Relaxed structures from a DFT study of SiBr2CH3 adsorbed on W(110)

They can include metastable forms and reference structures, such as a clean host or a free molecule. Learned potentials proposed many of the starting structures, and made any amorphous part.

A slab (Br2CH3SiW64), relaxed in rev-vdW-DF2 with the first 32 atoms held:
71
Lattice="10.9878 0 0 -3.6626 10.3594 0 0 0 25" pbc="T T F"
W 0 0 6
W 2.747 0 6
W 5.494 0 6
W 8.241 0 6
W -0.916 2.59 6
W 1.831 2.59 6
W 4.578 2.59 6
W 7.325 2.59 6
W -1.831 5.18 6
W 0.916 5.18 6
W 3.663 5.18 6
W 6.41 5.18 6
W -2.747 7.769 6
W 0 7.769 6
W 2.747 7.769 6
W 5.494 7.769 6
W 0.916 1.295 8.243
W 3.663 1.295 8.243
W 6.41 1.295 8.243
W 9.156 1.295 8.243
W 0 3.885 8.243
W 2.747 3.885 8.243
W 5.494 3.885 8.243
W 8.241 3.885 8.243
W -0.916 6.475 8.243
W 1.831 6.475 8.243
W 4.578 6.475 8.243
W 7.325 6.475 8.243
W -1.831 9.064 8.243
W 0.916 9.064 8.243
W 3.663 9.064 8.243
W 6.41 9.064 8.243
W 2.754 0 10.492
W 5.493 0.008 10.486
W 8.243 -0.001 10.487
W -0.913 2.586 10.488
W 1.832 2.589 10.486
W 4.576 2.594 10.489
W 7.325 2.589 10.494
W 0.909 5.179 10.489
W 3.652 5.185 10.492
W 6.406 5.18 10.487
W 9.156 5.172 10.483
W -2.743 7.772 10.489
W 0.002 7.77 10.505
W 2.742 7.767 10.49
W 5.495 7.768 10.476
W -3.653 10.355 10.491
W 7.291 6.462 12.639
W 3.697 9.085 12.628
W 6.398 9.063 12.65
W 0.919 1.289 12.658
W 3.67 1.305 12.659
W 6.415 1.311 12.655
W 9.163 1.298 12.664
W -0.009 3.874 12.656
W 2.742 3.892 12.657
W 5.487 3.882 12.662
W 8.233 3.865 12.651
W -0.912 6.425 12.654
W 1.859 6.472 12.699
W 4.592 6.485 12.651
W -1.855 9.073 12.689
W 0.906 9.107 12.671
Br -1.879 7.487 14.992
Br 1.749 7.937 15.036
H 0.293 5.134 15.593
C 0.208 5.496 16.633
Si -0.034 7.375 16.783
H -0.638 4.978 17.115
H 1.128 5.21 17.173

A slab (Br2CH3SiW64), relaxed in rev-vdW-DF2 with the first 32 atoms held:
71
Lattice="10.9878 0 0 -3.6626 10.3594 0 0 0 25" pbc="T T F"
W 0 0 6
W 2.747 0 6
W 5.494 0 6
W 8.241 0 6
W -0.916 2.59 6
W 1.831 2.59 6
W 4.578 2.59 6
W 7.325 2.59 6
W -1.831 5.18 6
W 0.916 5.18 6
W 3.663 5.18 6
W 6.41 5.18 6
W -2.747 7.769 6
W 0 7.769 6
W 2.747 7.769 6
W 5.494 7.769 6
W 0.916 1.295 8.243
W 3.663 1.295 8.243
W 6.41 1.295 8.243
W 9.156 1.295 8.243
W 0 3.885 8.243
W 2.747 3.885 8.243
W 5.494 3.885 8.243
W 8.241 3.885 8.243
W -0.916 6.475 8.243
W 1.831 6.475 8.243
W 4.578 6.475 8.243
W 7.325 6.475 8.243
W -1.831 9.064 8.243
W 0.916 9.064 8.243
W 3.663 9.064 8.243
W 6.41 9.064 8.243
W 0.002 0 10.502
W 2.761 0.022 10.456
W 5.505 0.001 10.483
W 1.812 2.598 10.48
W 4.574 2.598 10.49
W 7.33 2.581 10.495
W 10.068 2.592 10.498
W 0.915 5.191 10.485
W 3.657 5.179 10.498
W 6.393 5.157 10.462
W 9.155 5.172 10.498
W -0.002 7.776 10.495
W 2.754 7.769 10.492
W 5.5 7.774 10.486
W 8.239 7.766 10.484
W 4.593 10.34 10.488
W 3.667 1.284 12.629
W 6.39 1.282 12.646
W 7.292 6.42 12.642
W 1.765 6.511 12.648
W 9.185 1.243 12.683
W 0.956 1.282 12.653
W 5.545 3.832 12.673
W 0.023 3.911 12.685
W 2.703 3.887 12.684
W 8.182 3.914 12.679
W -0.935 6.517 12.72
W 4.544 6.496 12.675
W -1.782 9.138 12.663
W 0.939 9.063 12.662
W 3.684 9.051 12.653
W 6.443 9.057 12.734
Si -2.737 7.763 14.476
Br 9.523 2.998 14.763
Br 4.22 4.756 14.769
C 8.24 7.76 16.364
H 8.211 6.727 16.74
H -1.848 8.26 16.749
H 7.352 8.295 16.73

A slab (Br2CH3SiW64), relaxed in rev-vdW-DF2 with the first 32 atoms held:
71
Lattice="10.9878 0 0 -3.6626 10.3594 0 0 0 25" pbc="T T F"
W 0 0 6
W 2.747 0 6
W 5.494 0 6
W 8.241 0 6
W -0.916 2.59 6
W 1.831 2.59 6
W 4.578 2.59 6
W 7.325 2.59 6
W -1.831 5.18 6
W 0.916 5.18 6
W 3.663 5.18 6
W 6.41 5.18 6
W -2.747 7.769 6
W 0 7.769 6
W 2.747 7.769 6
W 5.494 7.769 6
W 0.916 1.295 8.243
W 3.663 1.295 8.243
W 6.41 1.295 8.243
W 9.156 1.295 8.243
W 0 3.885 8.243
W 2.747 3.885 8.243
W 5.494 3.885 8.243
W 8.241 3.885 8.243
W -0.916 6.475 8.243
W 1.831 6.475 8.243
W 4.578 6.475 8.243
W 7.325 6.475 8.243
W -1.831 9.064 8.243
W 0.916 9.064 8.243
W 3.663 9.064 8.243
W 6.41 9.064 8.243
W 2.737 0.005 10.492
W 5.49 0 10.487
W -0.914 2.59 10.505
W 1.826 2.587 10.49
W 4.58 2.589 10.476
W 7.329 2.593 10.489
W -1.824 5.18 10.492
W 0.914 5.188 10.486
W 3.665 5.179 10.487
W 6.419 5.176 10.491
W -2.746 7.769 10.486
W -0.002 7.773 10.49
W 2.747 7.769 10.494
W 5.496 7.766 10.488
W 4.578 10.352 10.483
W 7.319 10.358 10.489
W 6.375 1.282 12.639
W 2.782 3.905 12.628
W 5.482 3.884 12.65
W 9.16 1.245 12.653
W 0.944 1.292 12.699
W 3.676 1.305 12.651
W -0.01 3.927 12.671
W 8.217 3.893 12.689
W -0.908 6.485 12.659
W 1.837 6.49 12.655
W 4.585 6.478 12.664
W 7.329 6.468 12.658
W 3.655 9.044 12.65
W -1.836 9.072 12.657
W 0.908 9.062 12.662
W 6.401 9.054 12.656
Br 8.191 2.306 14.992
Br 0.831 2.755 15.036
H 6.701 10.311 15.586
C 10.278 0.31 16.627
Si 10.037 2.189 16.783
H 5.768 10.15 17.107
H 0.208 0.021 17.167

A slab (Br2CH3SiW64), relaxed in rev-vdW-DF2 with the first 32 atoms held:
71
Lattice="10.9878 0 0 -3.6626 10.3594 0 0 0 25" pbc="T T F"
W 0 0 6
W 2.747 0 6
W 5.494 0 6
W 8.241 0 6
W -0.916 2.59 6
W 1.831 2.59 6
W 4.578 2.59 6
W 7.325 2.59 6
W -1.831 5.18 6
W 0.916 5.18 6
W 3.663 5.18 6
W 6.41 5.18 6
W -2.747 7.769 6
W 0 7.769 6
W 2.747 7.769 6
W 5.494 7.769 6
W 0.916 1.295 8.243
W 3.663 1.295 8.243
W 6.41 1.295 8.243
W 9.156 1.295 8.243
W 0 3.885 8.243
W 2.747 3.885 8.243
W 5.494 3.885 8.243
W 8.241 3.885 8.243
W -0.916 6.475 8.243
W 1.831 6.475 8.243
W 4.578 6.475 8.243
W 7.325 6.475 8.243
W -1.831 9.064 8.243
W 0.916 9.064 8.243
W 3.663 9.064 8.243
W 6.41 9.064 8.243
W 2.764 0.01 10.474
W 5.499 0 10.489
W -0.911 2.585 10.489
W 1.83 2.592 10.482
W 4.578 2.597 10.489
W 7.326 2.589 10.496
W -1.83 5.175 10.489
W 0.905 5.189 10.496
W 3.659 5.182 10.483
W 6.403 5.178 10.489
W 8.237 7.75 10.474
W -0.011 7.777 10.498
W 2.734 7.776 10.496
W 5.491 7.77 10.482
W -3.654 10.353 10.489
W 4.584 10.356 10.489
W 3.663 1.318 12.633
W 6.424 1.31 12.648
W 0 3.85 12.647
W 8.231 3.866 12.648
W 1.841 6.468 12.636
W 7.303 6.467 12.633
W 3.695 9.076 12.647
W 0.917 1.29 12.666
W 9.165 1.289 12.663
W 2.742 3.886 12.655
W 5.486 3.89 12.662
W -0.929 6.435 12.731
W 4.575 6.479 12.655
W -1.84 9.071 12.672
W 0.948 9.09 12.732
W 6.415 9.065 12.666
Si -1.207 8.622 14.991
Br -0.926 6.245 15.451
Br 1.126 9.154 15.451
H -3.022 8.81 16.641
C -1.982 9.167 16.618
H -1.991 10.268 16.642
H -1.438 8.782 17.491

A slab (Br2CH3SiW64), relaxed in rev-vdW-DF2 with the first 32 atoms held:
71
Lattice="10.9878 0 0 -3.6626 10.3594 0 0 0 25" pbc="T T F"
W 0 0 6
W 2.747 0 6
W 5.494 0 6
W 8.241 0 6
W -0.916 2.59 6
W 1.831 2.59 6
W 4.578 2.59 6
W 7.325 2.59 6
W -1.831 5.18 6
W 0.916 5.18 6
W 3.663 5.18 6
W 6.41 5.18 6
W -2.747 7.769 6
W 0 7.769 6
W 2.747 7.769 6
W 5.494 7.769 6
W 0.916 1.295 8.243
W 3.663 1.295 8.243
W 6.41 1.295 8.243
W 9.156 1.295 8.243
W 0 3.885 8.243
W 2.747 3.885 8.243
W 5.494 3.885 8.243
W 8.241 3.885 8.243
W -0.916 6.475 8.243
W 1.831 6.475 8.243
W 4.578 6.475 8.243
W 7.325 6.475 8.243
W -1.831 9.064 8.243
W 0.916 9.064 8.243
W 3.663 9.064 8.243
W 6.41 9.064 8.243
W 2.745 0 10.487
W 5.492 0.006 10.482
W 8.24 0.003 10.488
W 10.982 0.002 10.496
W -0.91 2.585 10.494
W 1.828 2.584 10.495
W 4.582 2.598 10.493
W 7.32 2.595 10.494
W -1.83 5.177 10.487
W 0.918 5.173 10.483
W 3.664 5.177 10.492
W 6.417 5.18 10.493
W -2.745 7.768 10.492
W 0.002 7.766 10.479
W 2.745 7.772 10.479
W 5.492 7.772 10.492
W 3.673 1.236 12.649
W 1.826 6.499 12.648
W 4.592 6.516 12.63
W -1.845 9.028 12.63
W 0.924 9.035 12.646
W 0.889 1.32 12.699
W 6.403 1.284 12.66
W 9.159 1.295 12.663
W 0.005 3.896 12.659
W 2.729 3.933 12.66
W 5.52 3.865 12.703
W 8.237 3.885 12.662
W -0.909 6.462 12.657
W 7.332 6.474 12.66
W 3.656 9.077 12.658
W 6.403 9.064 12.662
Br 2.411 0.906 15.046
Br 4.066 4.256 15.039
H 5.539 1.381 15.485
C 5.262 1.546 16.545
Si 3.595 2.43 16.767
H 6.054 2.156 17.012
H 5.242 0.568 17.054
